Relaxed structures: Pm-3m CoAl(110) on P4/mmm TiAl(101)

6 cells of CoAl(110) on 5 of TiAl(101), with [1-11] along [10-1]; the film is strained by +1.7% and +1.2% in the plane and −0.4% along its normal. The learned potential PET-MAD placed the film on the substrate, for up to three pairs of terminations. DFT then relaxed up to 6 Å on each side of the interface, with the rest of the substrate held and the rest of the film rigid, and the same atoms of each slab alone.

The interface (61 Al, 36 Co and 25 Ti atoms), relaxed in r2SCAN+rVV10:
122
Lattice="0 4.9365 0 -14.031 0 0 0 0 34.56" pbc="T T F"
Al -12.63 1.052 6.545
Al -9.823 1.052 6.545
Al -7.017 1.052 6.545
Al -4.211 1.052 6.545
Al -1.405 1.052 6.545
Ti -11.226 3.506 6.666
Ti -8.42 3.506 6.666
Ti -5.614 3.506 6.666
Ti -2.808 3.506 6.666
Ti -0.002 3.506 6.666
Ti -11.226 0.156 8.946
Ti -8.42 0.156 8.946
Ti -5.614 0.156 8.946
Ti -2.807 0.156 8.946
Ti -0.001 0.156 8.946
Al -12.627 2.625 8.922
Al -9.821 2.625 8.922
Al -7.015 2.625 8.922
Al -4.208 2.625 8.922
Al -1.402 2.625 8.922
Ti -11.225 1.746 11.235
Ti -8.419 1.746 11.235
Ti -5.612 1.746 11.235
Ti -2.806 1.746 11.235
Ti 0 1.746 11.235
Al -12.628 4.214 11.235
Al -9.822 4.214 11.235
Al -7.016 4.214 11.235
Al -4.209 4.214 11.235
Al -1.403 4.214 11.235
Al -7.009 0.83 13.531
Al -12.628 0.887 13.526
Al -9.822 0.853 13.542
Al -1.406 0.856 13.549
Ti -11.224 3.341 13.529
Ti -8.398 3.289 13.536
Ti -5.606 3.313 13.53
Ti -2.812 3.314 13.521
Al -4.206 0.847 13.563
Ti -0.015 3.325 13.565
Al -9.82 2.469 15.746
Al -6.973 2.351 15.808
Al -4.186 2.482 15.847
Al -12.634 2.6 15.805
Ti -2.782 4.879 15.8
Ti -13.966 0.097 15.864
Ti -11.253 0.058 15.858
Al -1.451 2.4 15.861
Ti -8.398 4.87 15.855
Ti -5.659 4.862 15.861
Co -7.49 0.865 17.983
Co -0.614 0.879 18.009
Co -2.832 2.489 17.986
Co -12.242 4.113 17.991
Co -5.088 4.083 18.024
Al -12.213 1.602 18.122
Al -5.181 1.619 18.121
Co -9.864 2.489 18.089
Al -7.509 3.36 18.135
Al -0.511 3.351 18.13
Al -9.852 0.019 18.162
Al -2.859 0.022 18.316
Al -13.379 0.018 20.044
Al -6.345 0.018 20.044
Al -8.671 1.667 20.044
Al -11.054 3.304 20.044
Co -11.037 0.835 20.091
Co -4.03 0.843 20.144
Al -1.688 1.685 20.087
Co -13.386 2.478 20.082
Co -6.337 2.489 20.086
Al -4.006 3.284 20.087
Co -8.688 4.136 20.094
Co -1.665 4.131 20.14
Co -7.527 0.838 22.046
Co -9.862 2.486 22.041
Co -12.199 4.131 22.046
Al -9.863 0.017 22.067
Al -2.847 0.017 22.088
Co -0.505 0.833 22.055
Al -12.203 1.663 22.064
Al -5.196 1.669 22.083
Co -2.846 2.486 22.069
Al -7.52 3.306 22.065
Al -0.497 3.299 22.081
Co -5.188 4.136 22.057
Al -13.371 0.016 24.045
Al -6.356 0.016 24.045
Co -11.031 0.84 24.038
Co -4.015 0.84 24.038
Al -8.694 1.662 24.045
Al -1.679 1.662 24.045
Co -13.369 2.485 24.038
Co -6.354 2.485 24.038
Al -11.033 3.307 24.045
Al -4.017 3.307 24.045
Co -8.692 4.13 24.038
Co -1.677 4.13 24.038
Al -9.864 0.016 26.029
Al -2.849 0.016 26.029
Co -7.525 0.839 25.985
Co -0.509 0.839 25.985
Al -12.203 1.661 26.029
Al -5.187 1.661 26.029
Co -9.863 2.484 25.985
Co -2.848 2.484 25.985
Al -7.525 3.307 26.029
Al -0.51 3.307 26.029
Co -12.202 4.13 25.985
Co -5.186 4.13 25.985
Co -11.029 0.842 27.909
Co -4.013 0.842 27.909
Co -13.367 2.488 27.909
Co -6.352 2.488 27.909
Co -8.69 4.133 27.909
Co -1.675 4.133 27.909
Al -13.369 0.021 28.052
Al -6.353 0.021 28.052
Al -8.692 1.666 28.052
Al -1.676 1.666 28.052
Al -11.03 3.312 28.052
Al -4.015 3.312 28.052

The strained slab of Pm-3m CoAl(110) alone (36 Al and 36 Co atoms), relaxed in r2SCAN+rVV10:
72
Lattice="0 4.9365 0 -14.031 0 0 0 0 23.04" pbc="T T F"
Al -9.857 0.011 6.482
Al -2.841 0.011 6.482
Al -12.195 1.657 6.482
Al -5.18 1.656 6.482
Al -7.518 3.302 6.482
Al -0.503 3.302 6.482
Co -7.518 0.834 6.644
Co -0.502 0.833 6.644
Co -9.856 2.479 6.644
Co -2.842 2.48 6.644
Co -12.195 4.125 6.644
Co -5.179 4.124 6.644
Al -13.365 0.01 8.534
Al -6.35 0.01 8.534
Al -8.688 1.655 8.534
Al -1.673 1.655 8.534
Al -11.027 3.301 8.534
Al -4.011 3.301 8.534
Co -11.027 0.832 8.567
Co -4.011 0.832 8.567
Co -13.365 2.478 8.567
Co -6.35 2.478 8.567
Co -8.688 4.123 8.567
Co -1.673 4.123 8.567
Al -9.857 0.01 10.523
Al -2.842 0.01 10.523
Co -7.519 0.833 10.531
Co -0.503 0.833 10.531
Al -12.196 1.655 10.523
Al -5.18 1.655 10.523
Co -9.857 2.478 10.531
Co -2.842 2.478 10.531
Al -7.519 3.301 10.523
Al -0.503 3.301 10.523
Co -12.196 4.124 10.531
Co -5.18 4.124 10.531
Al -13.366 0.01 12.512
Al -6.351 0.01 12.512
Co -11.026 0.833 12.505
Co -4.01 0.833 12.505
Al -8.689 1.655 12.512
Al -1.673 1.655 12.512
Co -13.364 2.478 12.505
Co -6.349 2.478 12.505
Al -11.027 3.301 12.512
Al -4.012 3.301 12.512
Co -8.687 4.124 12.505
Co -1.672 4.124 12.505
Al -9.859 0.009 14.495
Al -2.844 0.009 14.495
Co -7.52 0.832 14.452
Co -0.504 0.832 14.452
Al -12.197 1.655 14.495
Al -5.182 1.655 14.495
Co -9.858 2.478 14.452
Co -2.843 2.478 14.452
Al -7.521 3.3 14.495
Al -0.505 3.3 14.495
Co -12.197 4.123 14.452
Co -5.181 4.123 14.452
Co -11.024 0.835 16.376
Co -4.008 0.835 16.376
Co -13.362 2.481 16.376
Co -6.347 2.481 16.376
Co -8.685 4.126 16.376
Co -1.67 4.126 16.376
Al -13.364 0.014 16.519
Al -6.348 0.014 16.519
Al -8.687 1.659 16.519
Al -1.671 1.659 16.519
Al -11.025 3.305 16.519
Al -4.01 3.305 16.519
